Relaxed structures from a DFT study of an adlayer of CN on N-terminated ε-TaN(10-11)

They can include metastable forms and reference structures, such as a clean host or a free molecule. Learned potentials proposed many of the starting structures, and made any amorphous part.

A slab (CN49Ta48), relaxed in rev-vdW-DF2 with the first 56 atoms held:
98
Lattice="10.7408 0 0 0 10.4199 0 0 0 25" pbc="T T F"
N 3.712 1.023 6
N 9.083 3.628 6
N 3.712 6.233 6
N 9.083 8.838 6
Ta 5.541 0 6.553
Ta 0.17 2.605 6.553
Ta 5.541 5.21 6.553
Ta 0.17 7.815 6.553
Ta 2.224 0 6.961
N 7.594 0.559 6.961
Ta 7.594 2.605 6.961
N 2.224 3.164 6.961
Ta 2.224 5.21 6.961
N 7.594 5.769 6.961
Ta 7.594 7.815 6.961
N 2.224 8.374 6.961
Ta 9.648 0 7.369
Ta 4.277 2.605 7.369
Ta 9.648 5.21 7.369
Ta 4.277 7.815 7.369
N 0.735 1.023 7.922
N 6.106 3.628 7.922
N 0.735 6.233 7.922
N 6.106 8.838 7.922
N 5.292 1.023 8.447
N 10.662 3.628 8.447
N 5.292 6.233 8.447
N 10.662 8.838 8.447
Ta 7.12 0 9
Ta 1.75 2.605 9
Ta 7.12 5.21 9
Ta 1.75 7.815 9
Ta 3.803 0 9.408
N 9.174 0.559 9.408
Ta 9.174 2.605 9.408
N 3.803 3.164 9.408
Ta 3.803 5.21 9.408
N 9.174 5.769 9.408
Ta 9.174 7.815 9.408
N 3.803 8.374 9.408
Ta 0.486 0 9.816
Ta 5.857 2.605 9.816
Ta 0.486 5.21 9.816
Ta 5.857 7.815 9.816
N 2.315 1.023 10.369
N 7.685 3.628 10.369
N 2.315 6.233 10.369
N 7.685 8.838 10.369
N 6.872 1.023 10.894
N 1.501 3.628 10.894
N 6.872 6.233 10.894
N 1.501 8.838 10.894
Ta 8.7 0 11.447
Ta 3.33 2.605 11.447
Ta 8.7 5.21 11.447
Ta 3.33 7.815 11.447
Ta 0.03 2.576 11.843
Ta 5.385 5.205 11.847
Ta 5.387 10.416 11.85
N 0.009 0.537 11.855
N 5.384 3.161 11.856
N 0.005 5.76 11.874
Ta 0.008 7.809 11.867
N 5.384 8.375 11.857
Ta 7.442 2.599 12.274
Ta 2.061 5.214 12.272
Ta 7.438 7.828 12.277
Ta 2.066 10.409 12.257
N 3.896 1.026 12.797
N 9.305 3.621 12.807
N 3.909 6.236 12.796
N 9.255 8.851 12.802
N 3.053 3.618 13.328
N 8.405 6.212 13.282
N 3.046 8.817 13.325
N 8.441 1.017 13.387
Ta 4.976 2.641 13.929
Ta 4.986 7.843 13.939
Ta 10.352 10.386 13.93
Ta 10.352 5.207 13.96
Ta 1.54 2.55 14.226
Ta 6.843 0.024 14.258
N 1.624 0.527 14.314
N 6.964 3.16 14.308
N 1.629 5.822 14.321
Ta 1.492 7.832 14.271
N 6.976 8.446 14.315
Ta 6.903 5.238 14.357
Ta 3.719 0.029 14.593
Ta 3.739 5.262 14.6
Ta 9.059 2.744 14.653
Ta 9.03 7.729 14.675
N 0.148 3.535 15.115
N 5.347 0.987 15.165
N 5.357 6.211 15.178
N 10.735 8.758 15.155
N 8.648 4.68 15.586
C 8.863 5.948 15.761

A slab (CN49Ta48), relaxed in rev-vdW-DF2 with the first 56 atoms held:
98
Lattice="10.7408 0 0 0 10.4199 0 0 0 25" pbc="T T F"
N 3.712 1.023 6
N 9.083 3.628 6
N 3.712 6.233 6
N 9.083 8.838 6
Ta 5.541 0 6.553
Ta 0.17 2.605 6.553
Ta 5.541 5.21 6.553
Ta 0.17 7.815 6.553
Ta 2.224 0 6.961
N 7.594 0.559 6.961
Ta 7.594 2.605 6.961
N 2.224 3.164 6.961
Ta 2.224 5.21 6.961
N 7.594 5.769 6.961
Ta 7.594 7.815 6.961
N 2.224 8.374 6.961
Ta 9.648 0 7.369
Ta 4.277 2.605 7.369
Ta 9.648 5.21 7.369
Ta 4.277 7.815 7.369
N 0.735 1.023 7.922
N 6.106 3.628 7.922
N 0.735 6.233 7.922
N 6.106 8.838 7.922
N 5.292 1.023 8.447
N 10.662 3.628 8.447
N 5.292 6.233 8.447
N 10.662 8.838 8.447
Ta 7.12 0 9
Ta 1.75 2.605 9
Ta 7.12 5.21 9
Ta 1.75 7.815 9
Ta 3.803 0 9.408
N 9.174 0.559 9.408
Ta 9.174 2.605 9.408
N 3.803 3.164 9.408
Ta 3.803 5.21 9.408
N 9.174 5.769 9.408
Ta 9.174 7.815 9.408
N 3.803 8.374 9.408
Ta 0.486 0 9.816
Ta 5.857 2.605 9.816
Ta 0.486 5.21 9.816
Ta 5.857 7.815 9.816
N 2.315 1.023 10.369
N 7.685 3.628 10.369
N 2.315 6.233 10.369
N 7.685 8.838 10.369
N 6.872 1.023 10.894
N 1.501 3.628 10.894
N 6.872 6.233 10.894
N 1.501 8.838 10.894
Ta 8.7 0 11.447
Ta 3.33 2.605 11.447
Ta 8.7 5.21 11.447
Ta 3.33 7.815 11.447
Ta 5.397 5.187 11.844
Ta 0.016 7.802 11.842
N 0.014 0.558 11.86
Ta 0.019 2.599 11.851
N 5.379 3.147 11.853
N 0.011 5.759 11.853
N 5.377 8.367 11.867
Ta 5.381 10.415 11.865
Ta 2.068 0.017 12.271
Ta 7.437 2.595 12.257
Ta 2.074 5.198 12.273
Ta 7.433 7.82 12.273
N 3.884 1.035 12.808
N 9.265 3.627 12.795
N 3.932 6.232 12.808
N 9.286 8.837 12.798
N 8.423 1.001 13.322
N 8.419 6.224 13.329
N 3.033 8.817 13.286
N 3.071 3.624 13.403
Ta 10.364 0.025 13.944
Ta 4.983 2.574 13.926
Ta 10.328 5.236 13.926
Ta 4.985 7.818 13.953
Ta 6.903 5.158 14.234
Ta 6.875 0.015 14.267
N 1.619 0.618 14.317
Ta 1.477 2.625 14.261
N 6.995 3.131 14.318
N 1.571 5.766 14.294
Ta 1.517 7.807 14.305
N 7.01 8.432 14.327
Ta 9.092 2.627 14.594
Ta 9.113 7.863 14.603
Ta 3.661 5.412 14.68
Ta 3.682 10.352 14.654
N 5.367 0.944 15.15
N 5.527 6.158 15.122
N 10.72 3.591 15.16
N 10.736 8.803 15.173
C 3.318 7.362 15.638
N 3.57 8.616 15.788

A slab (CN49Ta48), relaxed in rev-vdW-DF2 with the first 56 atoms held:
98
Lattice="10.7408 0 0 0 10.4199 0 0 0 25" pbc="T T F"
N 3.712 1.023 6
N 9.083 3.628 6
N 3.712 6.233 6
N 9.083 8.838 6
Ta 5.541 0 6.553
Ta 0.17 2.605 6.553
Ta 5.541 5.21 6.553
Ta 0.17 7.815 6.553
Ta 2.224 0 6.961
N 7.594 0.559 6.961
Ta 7.594 2.605 6.961
N 2.224 3.164 6.961
Ta 2.224 5.21 6.961
N 7.594 5.769 6.961
Ta 7.594 7.815 6.961
N 2.224 8.374 6.961
Ta 9.648 0 7.369
Ta 4.277 2.605 7.369
Ta 9.648 5.21 7.369
Ta 4.277 7.815 7.369
N 0.735 1.023 7.922
N 6.106 3.628 7.922
N 0.735 6.233 7.922
N 6.106 8.838 7.922
N 5.292 1.023 8.447
N 10.662 3.628 8.447
N 5.292 6.233 8.447
N 10.662 8.838 8.447
Ta 7.12 0 9
Ta 1.75 2.605 9
Ta 7.12 5.21 9
Ta 1.75 7.815 9
Ta 3.803 0 9.408
N 9.174 0.559 9.408
Ta 9.174 2.605 9.408
N 3.803 3.164 9.408
Ta 3.803 5.21 9.408
N 9.174 5.769 9.408
Ta 9.174 7.815 9.408
N 3.803 8.374 9.408
Ta 0.486 0 9.816
Ta 5.857 2.605 9.816
Ta 0.486 5.21 9.816
Ta 5.857 7.815 9.816
N 2.315 1.023 10.369
N 7.685 3.628 10.369
N 2.315 6.233 10.369
N 7.685 8.838 10.369
N 6.872 1.023 10.894
N 1.501 3.628 10.894
N 6.872 6.233 10.894
N 1.501 8.838 10.894
Ta 8.7 0 11.447
Ta 3.33 2.605 11.447
Ta 8.7 5.21 11.447
Ta 3.33 7.815 11.447
Ta 0.015 2.598 11.847
Ta 5.392 5.191 11.845
Ta 0.009 7.81 11.839
N 0.012 0.557 11.857
N 5.379 3.15 11.854
N 0.009 5.77 11.858
N 5.379 8.368 11.866
Ta 5.389 10.408 11.857
Ta 2.062 0.01 12.271
Ta 7.437 2.602 12.258
Ta 2.063 5.208 12.267
Ta 7.432 7.813 12.274
N 3.889 1.019 12.804
N 9.271 3.63 12.791
N 3.914 6.221 12.804
N 9.28 8.836 12.799
N 8.412 1.007 13.329
N 3.045 3.605 13.328
N 8.412 6.212 13.338
N 3.045 8.823 13.305
Ta 10.356 0.012 13.944
Ta 4.971 2.594 13.927
Ta 10.343 5.244 13.932
Ta 4.965 7.795 13.969
Ta 6.868 0.012 14.262
N 1.596 0.622 14.305
Ta 1.481 2.626 14.26
N 7 3.177 14.311
Ta 6.865 5.187 14.257
N 1.64 5.764 14.335
N 7.007 8.416 14.319
Ta 1.565 7.814 14.407
Ta 9.084 2.647 14.593
Ta 3.695 5.22 14.606
Ta 9.114 7.861 14.608
Ta 3.648 10.404 14.653
N 5.376 0.974 15.124
N 10.724 3.586 15.161
N 5.38 6.12 15.154
N 10.717 8.82 15.193
C 3.203 8.228 15.683
N 4.358 8.764 15.814

A slab (CN49Ta48), relaxed in rev-vdW-DF2 with the first 56 atoms held:
98
Lattice="10.7408 0 0 0 10.4199 0 0 0 25" pbc="T T F"
N 3.712 1.023 6
N 9.083 3.628 6
N 3.712 6.233 6
N 9.083 8.838 6
Ta 5.541 0 6.553
Ta 0.17 2.605 6.553
Ta 5.541 5.21 6.553
Ta 0.17 7.815 6.553
Ta 2.224 0 6.961
N 7.594 0.559 6.961
Ta 7.594 2.605 6.961
N 2.224 3.164 6.961
Ta 2.224 5.21 6.961
N 7.594 5.769 6.961
Ta 7.594 7.815 6.961
N 2.224 8.374 6.961
Ta 9.648 0 7.369
Ta 4.277 2.605 7.369
Ta 9.648 5.21 7.369
Ta 4.277 7.815 7.369
N 0.735 1.023 7.922
N 6.106 3.628 7.922
N 0.735 6.233 7.922
N 6.106 8.838 7.922
N 5.292 1.023 8.447
N 10.662 3.628 8.447
N 5.292 6.233 8.447
N 10.662 8.838 8.447
Ta 7.12 0 9
Ta 1.75 2.605 9
Ta 7.12 5.21 9
Ta 1.75 7.815 9
Ta 3.803 0 9.408
N 9.174 0.559 9.408
Ta 9.174 2.605 9.408
N 3.803 3.164 9.408
Ta 3.803 5.21 9.408
N 9.174 5.769 9.408
Ta 9.174 7.815 9.408
N 3.803 8.374 9.408
Ta 0.486 0 9.816
Ta 5.857 2.605 9.816
Ta 0.486 5.21 9.816
Ta 5.857 7.815 9.816
N 2.315 1.023 10.369
N 7.685 3.628 10.369
N 2.315 6.233 10.369
N 7.685 8.838 10.369
N 6.872 1.023 10.894
N 1.501 3.628 10.894
N 6.872 6.233 10.894
N 1.501 8.838 10.894
Ta 8.7 0 11.447
Ta 3.33 2.605 11.447
Ta 8.7 5.21 11.447
Ta 3.33 7.815 11.447
Ta 0.026 2.581 11.845
Ta 5.385 10.418 11.845
N 0.012 0.542 11.855
N 5.382 3.168 11.863
Ta 5.39 5.206 11.859
N 0.009 5.759 11.863
Ta 0.011 7.803 11.862
N 5.382 8.376 11.856
Ta 7.438 2.607 12.276
Ta 2.052 5.21 12.277
Ta 7.433 7.828 12.262
Ta 2.067 10.409 12.259
N 3.901 1.027 12.794
N 9.293 3.611 12.813
N 3.901 6.232 12.799
N 9.252 8.851 12.796
N 8.418 1.004 13.325
N 3.048 3.609 13.33
N 8.405 6.211 13.295
N 3.046 8.815 13.326
Ta 4.984 2.651 13.939
Ta 4.982 7.841 13.945
Ta 10.346 10.402 13.923
Ta 10.32 5.177 13.978
Ta 1.528 2.554 14.249
Ta 6.846 0.026 14.262
N 1.631 0.542 14.316
N 1.625 5.801 14.334
Ta 1.495 7.813 14.259
N 6.966 8.458 14.274
N 7.021 3.218 14.351
Ta 6.906 5.238 14.395
Ta 3.723 0.036 14.592
Ta 9.116 2.566 14.604
Ta 3.73 5.255 14.607
Ta 9.054 7.781 14.638
N 0.049 3.469 15.142
N 10.727 8.752 15.147
N 5.354 0.998 15.16
N 5.312 6.228 15.183
C 9.097 5.696 15.649
N 8.104 6.368 16.029

A slab (CN49Ta48), relaxed in rev-vdW-DF2 with the first 56 atoms held:
98
Lattice="10.7408 0 0 0 10.4199 0 0 0 25" pbc="T T F"
N 3.712 1.023 6
N 9.083 3.628 6
N 3.712 6.233 6
N 9.083 8.838 6
Ta 5.541 0 6.553
Ta 0.17 2.605 6.553
Ta 5.541 5.21 6.553
Ta 0.17 7.815 6.553
Ta 2.224 0 6.961
N 7.594 0.559 6.961
Ta 7.594 2.605 6.961
N 2.224 3.164 6.961
Ta 2.224 5.21 6.961
N 7.594 5.769 6.961
Ta 7.594 7.815 6.961
N 2.224 8.374 6.961
Ta 9.648 0 7.369
Ta 4.277 2.605 7.369
Ta 9.648 5.21 7.369
Ta 4.277 7.815 7.369
N 0.735 1.023 7.922
N 6.106 3.628 7.922
N 0.735 6.233 7.922
N 6.106 8.838 7.922
N 5.292 1.023 8.447
N 10.662 3.628 8.447
N 5.292 6.233 8.447
N 10.662 8.838 8.447
Ta 7.12 0 9
Ta 1.75 2.605 9
Ta 7.12 5.21 9
Ta 1.75 7.815 9
Ta 3.803 0 9.408
N 9.174 0.559 9.408
Ta 9.174 2.605 9.408
N 3.803 3.164 9.408
Ta 3.803 5.21 9.408
N 9.174 5.769 9.408
Ta 9.174 7.815 9.408
N 3.803 8.374 9.408
Ta 0.486 0 9.816
Ta 5.857 2.605 9.816
Ta 0.486 5.21 9.816
Ta 5.857 7.815 9.816
N 2.315 1.023 10.369
N 7.685 3.628 10.369
N 2.315 6.233 10.369
N 7.685 8.838 10.369
N 6.872 1.023 10.894
N 1.501 3.628 10.894
N 6.872 6.233 10.894
N 1.501 8.838 10.894
Ta 8.7 0 11.447
Ta 3.33 2.605 11.447
Ta 8.7 5.21 11.447
Ta 3.33 7.815 11.447
Ta 5.385 5.208 11.845
Ta 0.026 7.792 11.845
N 0.009 0.549 11.862
Ta 0.011 2.593 11.862
N 5.382 3.166 11.856
N 0.012 5.752 11.855
N 5.382 8.378 11.862
Ta 5.389 10.416 11.859
Ta 2.052 0 12.277
Ta 7.433 2.618 12.262
Ta 2.067 5.2 12.259
Ta 7.438 7.817 12.276
N 3.901 1.022 12.799
N 9.253 3.641 12.796
N 3.901 6.237 12.794
N 9.293 8.82 12.813
N 8.405 1.001 13.295
N 3.046 3.605 13.326
N 8.417 6.214 13.325
N 3.048 8.818 13.33
Ta 4.981 2.631 13.945
Ta 10.346 5.192 13.923
Ta 4.984 7.861 13.939
Ta 10.319 10.387 13.977
Ta 1.527 7.765 14.25
N 1.625 0.59 14.334
Ta 1.496 2.602 14.259
N 6.966 3.247 14.274
Ta 6.846 5.235 14.262
N 1.631 5.753 14.316
Ta 6.905 0.028 14.395
N 7.022 8.428 14.352
Ta 3.731 0.045 14.606
Ta 9.055 2.571 14.637
Ta 3.723 5.246 14.591
Ta 9.115 7.775 14.604
N 10.729 3.541 15.147
N 0.047 8.679 15.142
N 5.311 1.018 15.183
N 5.354 6.208 15.159
C 9.096 0.486 15.648
N 8.102 1.157 16.028

A slab (C2N50Ta48), relaxed in rev-vdW-DF2 with the first 56 atoms held:
100
Lattice="10.7408 0 0 0 10.4199 0 0 0 25" pbc="T T F"
N 3.712 1.023 6
N 9.083 3.628 6
N 3.712 6.233 6
N 9.083 8.838 6
Ta 5.541 0 6.553
Ta 0.17 2.605 6.553
Ta 5.541 5.21 6.553
Ta 0.17 7.815 6.553
Ta 2.224 0 6.961
N 7.594 0.559 6.961
Ta 7.594 2.605 6.961
N 2.224 3.164 6.961
Ta 2.224 5.21 6.961
N 7.594 5.769 6.961
Ta 7.594 7.815 6.961
N 2.224 8.374 6.961
Ta 9.648 0 7.369
Ta 4.277 2.605 7.369
Ta 9.648 5.21 7.369
Ta 4.277 7.815 7.369
N 0.735 1.023 7.922
N 6.106 3.628 7.922
N 0.735 6.233 7.922
N 6.106 8.838 7.922
N 5.292 1.023 8.447
N 10.662 3.628 8.447
N 5.292 6.233 8.447
N 10.662 8.838 8.447
Ta 7.12 0 9
Ta 1.75 2.605 9
Ta 7.12 5.21 9
Ta 1.75 7.815 9
Ta 3.803 0 9.408
N 9.174 0.559 9.408
Ta 9.174 2.605 9.408
N 3.803 3.164 9.408
Ta 3.803 5.21 9.408
N 9.174 5.769 9.408
Ta 9.174 7.815 9.408
N 3.803 8.374 9.408
Ta 0.486 0 9.816
Ta 5.857 2.605 9.816
Ta 0.486 5.21 9.816
Ta 5.857 7.815 9.816
N 2.315 1.023 10.369
N 7.685 3.628 10.369
N 2.315 6.233 10.369
N 7.685 8.838 10.369
N 6.872 1.023 10.894
N 1.501 3.628 10.894
N 6.872 6.233 10.894
N 1.501 8.838 10.894
Ta 8.7 0 11.447
Ta 3.33 2.605 11.447
Ta 8.7 5.21 11.447
Ta 3.33 7.815 11.447
N 0.013 0.571 11.859
Ta 0.014 2.611 11.851
N 5.38 3.145 11.86
Ta 5.388 5.186 11.851
N 0.013 5.781 11.86
Ta 0.014 7.821 11.852
N 5.38 8.354 11.86
Ta 5.388 10.396 11.851
Ta 2.06 0.015 12.27
Ta 7.424 2.598 12.268
Ta 2.06 5.225 12.271
Ta 7.424 7.808 12.267
N 3.903 1.02 12.802
N 9.269 3.633 12.796
N 3.903 6.23 12.802
N 9.269 8.843 12.796
N 8.42 1.003 13.32
N 3.039 3.611 13.297
N 8.42 6.213 13.319
N 3.04 8.82 13.296
Ta 10.352 0.045 13.945
Ta 10.352 5.255 13.945
Ta 4.942 2.528 13.969
Ta 4.942 7.738 13.969
Ta 6.903 5.162 14.242
Ta 6.902 10.372 14.242
N 1.607 0.656 14.301
N 6.989 3.15 14.325
N 1.607 5.867 14.301
N 6.989 8.361 14.325
Ta 1.512 2.653 14.38
Ta 1.512 7.864 14.381
Ta 9.093 2.654 14.603
Ta 3.684 5.134 14.644
Ta 9.093 7.863 14.603
Ta 3.684 10.343 14.644
N 5.403 0.822 15.136
N 5.404 6.033 15.135
N 10.665 3.633 15.187
N 10.664 8.844 15.188
C 3.719 3.055 15.637
C 3.717 8.263 15.635
N 2.735 3.728 16.036
N 2.731 8.935 16.034

A slab (C2N50Ta48), relaxed in rev-vdW-DF2 with the first 56 atoms held:
100
Lattice="10.7408 0 0 0 10.4199 0 0 0 25" pbc="T T F"
N 3.712 1.023 6
N 9.083 3.628 6
N 3.712 6.233 6
N 9.083 8.838 6
Ta 5.541 0 6.553
Ta 0.17 2.605 6.553
Ta 5.541 5.21 6.553
Ta 0.17 7.815 6.553
Ta 2.224 0 6.961
N 7.594 0.559 6.961
Ta 7.594 2.605 6.961
N 2.224 3.164 6.961
Ta 2.224 5.21 6.961
N 7.594 5.769 6.961
Ta 7.594 7.815 6.961
N 2.224 8.374 6.961
Ta 9.648 0 7.369
Ta 4.277 2.605 7.369
Ta 9.648 5.21 7.369
Ta 4.277 7.815 7.369
N 0.735 1.023 7.922
N 6.106 3.628 7.922
N 0.735 6.233 7.922
N 6.106 8.838 7.922
N 5.292 1.023 8.447
N 10.662 3.628 8.447
N 5.292 6.233 8.447
N 10.662 8.838 8.447
Ta 7.12 0 9
Ta 1.75 2.605 9
Ta 7.12 5.21 9
Ta 1.75 7.815 9
Ta 3.803 0 9.408
N 9.174 0.559 9.408
Ta 9.174 2.605 9.408
N 3.803 3.164 9.408
Ta 3.803 5.21 9.408
N 9.174 5.769 9.408
Ta 9.174 7.815 9.408
N 3.803 8.374 9.408
Ta 0.486 0 9.816
Ta 5.857 2.605 9.816
Ta 0.486 5.21 9.816
Ta 5.857 7.815 9.816
N 2.315 1.023 10.369
N 7.685 3.628 10.369
N 2.315 6.233 10.369
N 7.685 8.838 10.369
N 6.872 1.023 10.894
N 1.501 3.628 10.894
N 6.872 6.233 10.894
N 1.501 8.838 10.894
Ta 8.7 0 11.447
Ta 3.33 2.605 11.447
Ta 8.7 5.21 11.447
Ta 3.33 7.815 11.447
Ta 5.378 5.214 11.841
Ta 5.387 0.003 11.856
N 0.009 0.537 11.862
Ta 0.02 2.579 11.853
N 5.386 3.169 11.852
N 0.006 5.748 11.876
Ta 0.014 7.797 11.859
N 5.386 8.385 11.86
Ta 7.437 2.616 12.264
Ta 2.061 5.207 12.264
Ta 7.436 7.828 12.283
Ta 2.053 10.411 12.265
N 3.897 1.024 12.799
N 9.285 3.631 12.812
N 3.906 6.242 12.794
N 9.274 8.836 12.804
N 8.424 1.016 13.32
N 3.06 3.615 13.319
N 8.409 6.217 13.288
N 3.05 8.823 13.316
Ta 4.984 2.631 13.937
Ta 4.983 7.861 13.935
Ta 10.34 5.162 13.954
Ta 10.302 10.346 13.973
Ta 1.554 2.545 14.22
N 1.614 0.532 14.326
N 6.941 3.204 14.251
Ta 6.876 5.255 14.344
N 1.621 5.778 14.314
Ta 1.528 7.79 14.254
N 6.981 8.459 14.338
Ta 6.905 0.045 14.391
Ta 3.716 0.04 14.607
Ta 3.728 5.263 14.596
Ta 9.026 2.655 14.701
Ta 9.045 7.704 14.669
N 0.113 3.479 15.104
N 0.038 8.654 15.146
N 5.293 1.01 15.189
N 5.343 6.216 15.181
C 9.078 0.513 15.633
N 8.632 4.662 15.603
C 8.861 5.913 15.755
N 8.09 1.15 16.061

A slab (C2N50Ta48), relaxed in rev-vdW-DF2 with the first 56 atoms held:
100
Lattice="10.7408 0 0 0 10.4199 0 0 0 25" pbc="T T F"
N 3.712 1.023 6
N 9.083 3.628 6
N 3.712 6.233 6
N 9.083 8.838 6
Ta 5.541 0 6.553
Ta 0.17 2.605 6.553
Ta 5.541 5.21 6.553
Ta 0.17 7.815 6.553
Ta 2.224 0 6.961
N 7.594 0.559 6.961
Ta 7.594 2.605 6.961
N 2.224 3.164 6.961
Ta 2.224 5.21 6.961
N 7.594 5.769 6.961
Ta 7.594 7.815 6.961
N 2.224 8.374 6.961
Ta 9.648 0 7.369
Ta 4.277 2.605 7.369
Ta 9.648 5.21 7.369
Ta 4.277 7.815 7.369
N 0.735 1.023 7.922
N 6.106 3.628 7.922
N 0.735 6.233 7.922
N 6.106 8.838 7.922
N 5.292 1.023 8.447
N 10.662 3.628 8.447
N 5.292 6.233 8.447
N 10.662 8.838 8.447
Ta 7.12 0 9
Ta 1.75 2.605 9
Ta 7.12 5.21 9
Ta 1.75 7.815 9
Ta 3.803 0 9.408
N 9.174 0.559 9.408
Ta 9.174 2.605 9.408
N 3.803 3.164 9.408
Ta 3.803 5.21 9.408
N 9.174 5.769 9.408
Ta 9.174 7.815 9.408
N 3.803 8.374 9.408
Ta 0.486 0 9.816
Ta 5.857 2.605 9.816
Ta 0.486 5.21 9.816
Ta 5.857 7.815 9.816
N 2.315 1.023 10.369
N 7.685 3.628 10.369
N 2.315 6.233 10.369
N 7.685 8.838 10.369
N 6.872 1.023 10.894
N 1.501 3.628 10.894
N 6.872 6.233 10.894
N 1.501 8.838 10.894
Ta 8.7 0 11.447
Ta 3.33 2.605 11.447
Ta 8.7 5.21 11.447
Ta 3.33 7.815 11.447
Ta 0.018 2.586 11.835
Ta 5.398 10.4 11.841
N 0.015 0.543 11.855
N 5.379 3.16 11.869
Ta 5.37 5.212 11.86
N 0.008 5.77 11.871
Ta 0.005 7.82 11.865
N 5.383 8.36 11.854
Ta 7.434 2.607 12.273
Ta 2.061 5.227 12.28
Ta 7.438 7.817 12.27
Ta 2.074 10.411 12.266
N 3.929 1.019 12.81
N 9.303 3.625 12.802
N 3.887 6.249 12.798
N 9.248 8.855 12.804
N 3.043 3.615 13.272
N 8.406 6.209 13.282
N 8.448 1.026 13.363
N 3.068 8.831 13.373
Ta 4.978 7.792 13.933
Ta 10.345 10.401 13.93
Ta 4.984 2.61 13.953
Ta 10.354 5.207 13.954
Ta 6.901 10.382 14.22
N 1.592 0.51 14.293
Ta 1.552 2.584 14.304
N 6.96 3.178 14.298
N 1.603 5.846 14.312
Ta 1.474 7.845 14.266
N 6.965 8.376 14.303
Ta 6.893 5.256 14.366
Ta 3.696 0.118 14.646
Ta 9.059 2.737 14.646
Ta 3.682 5.139 14.662
Ta 9.024 7.729 14.671
N 5.499 0.921 15.123
N 0.106 3.561 15.127
N 5.342 6.18 15.174
N 10.715 8.765 15.158
N 3.277 2.078 15.596
N 8.616 4.677 15.615
C 3.501 3.336 15.749
C 8.844 5.937 15.757

A slab (C2N50Ta48), relaxed in rev-vdW-DF2 with the first 56 atoms held:
100
Lattice="10.7408 0 0 0 10.4199 0 0 0 25" pbc="T T F"
N 3.712 1.023 6
N 9.083 3.628 6
N 3.712 6.233 6
N 9.083 8.838 6
Ta 5.541 0 6.553
Ta 0.17 2.605 6.553
Ta 5.541 5.21 6.553
Ta 0.17 7.815 6.553
Ta 2.224 0 6.961
N 7.594 0.559 6.961
Ta 7.594 2.605 6.961
N 2.224 3.164 6.961
Ta 2.224 5.21 6.961
N 7.594 5.769 6.961
Ta 7.594 7.815 6.961
N 2.224 8.374 6.961
Ta 9.648 0 7.369
Ta 4.277 2.605 7.369
Ta 9.648 5.21 7.369
Ta 4.277 7.815 7.369
N 0.735 1.023 7.922
N 6.106 3.628 7.922
N 0.735 6.233 7.922
N 6.106 8.838 7.922
N 5.292 1.023 8.447
N 10.662 3.628 8.447
N 5.292 6.233 8.447
N 10.662 8.838 8.447
Ta 7.12 0 9
Ta 1.75 2.605 9
Ta 7.12 5.21 9
Ta 1.75 7.815 9
Ta 3.803 0 9.408
N 9.174 0.559 9.408
Ta 9.174 2.605 9.408
N 3.803 3.164 9.408
Ta 3.803 5.21 9.408
N 9.174 5.769 9.408
Ta 9.174 7.815 9.408
N 3.803 8.374 9.408
Ta 0.486 0 9.816
Ta 5.857 2.605 9.816
Ta 0.486 5.21 9.816
Ta 5.857 7.815 9.816
N 2.315 1.023 10.369
N 7.685 3.628 10.369
N 2.315 6.233 10.369
N 7.685 8.838 10.369
N 6.872 1.023 10.894
N 1.501 3.628 10.894
N 6.872 6.233 10.894
N 1.501 8.838 10.894
Ta 8.7 0 11.447
Ta 3.33 2.605 11.447
Ta 8.7 5.21 11.447
Ta 3.33 7.815 11.447
Ta 0.03 2.58 11.841
Ta 5.386 5.197 11.838
Ta 5.379 0.006 11.862
N 0.015 0.542 11.858
N 5.384 3.154 11.856
N 0.006 5.758 11.865
Ta 0.002 7.81 11.857
N 5.379 8.378 11.863
Ta 2.069 0.003 12.264
Ta 7.443 2.597 12.268
Ta 2.064 5.206 12.269
Ta 7.432 7.832 12.282
N 3.879 1.039 12.812
N 9.299 3.617 12.805
N 3.928 6.236 12.801
N 9.261 8.851 12.801
N 8.411 6.218 13.273
N 3.033 8.813 13.294
N 8.447 1.017 13.365
N 3.077 3.634 13.38
Ta 4.977 2.594 13.929
Ta 10.337 5.199 13.945
Ta 4.979 7.823 13.941
Ta 10.355 10.385 13.94
Ta 1.536 2.558 14.223
Ta 6.863 0.028 14.259
N 1.61 0.541 14.309
N 6.965 3.117 14.299
Ta 6.919 5.201 14.322
N 1.571 5.792 14.282
Ta 1.494 7.816 14.298
N 6.98 8.454 14.316
Ta 9.065 2.715 14.648
Ta 3.669 5.383 14.665
Ta 9.048 7.735 14.666
Ta 3.683 10.365 14.653
N 0.131 3.524 15.115
N 5.465 6.186 15.133
N 5.353 0.947 15.154
N 10.724 8.762 15.17
N 8.639 4.675 15.6
C 3.322 7.38 15.685
C 8.866 5.935 15.751
N 3.596 8.612 15.813
